Relaxed structures from a DFT study of gaseous GaCl3(PH3); name: trichloro(phosphine)gallium

They can include metastable forms and fragments. An ion may have rearranged or come apart. Learned potentials proposed many of the starting structures.

The neutral form of GaCl3(PH3) (3 Cl, 1 Ga, 3 H and 1 P atoms, singlet), relaxed in ωB97X-D3(BJ):
8
pbc="F F F"
Ga 1.036 -0.661 0.475
Cl 2.553 -0.076 -0.93
Cl 0.307 -2.678 0.329
Cl 1.16 0.187 2.447
P -0.892 0.571 -0.41
H -1.285 0.268 -1.722
H -2.103 0.424 0.283
H -0.775 1.967 -0.471

The cation of GaCl3(PH3) (3 Cl, 1 Ga, 3 H and 1 P atoms, charge +1, doublet), relaxed in ωB97X-D3(BJ):
8
pbc="F F F"
Ga 1.49 -0.297 1.381
Cl 1.88 0.924 -0.29
Cl -0.564 -1.03 1.258
Cl 2.672 -0.852 2.98
P -1.202 0.309 -0.979
H -0.571 -0.57 -1.862
H -2.549 -0.069 -0.925
H -1.156 1.586 -1.562

The anion of GaCl3(PH3) (3 Cl, 1 Ga, 3 H and 1 P atoms, charge -1, doublet), relaxed in ωB97X-D3(BJ):
8
pbc="F F F"
Ga 2.195 -0.52 -0.615
Cl 1.521 1.368 -1.638
Cl 0.803 -2.166 -1.262
Cl 1.856 -0.208 1.588
P -1.681 0.452 1.036
H -2.718 0.594 0.074
H -0.764 1.246 0.315
H -1.211 -0.766 0.502
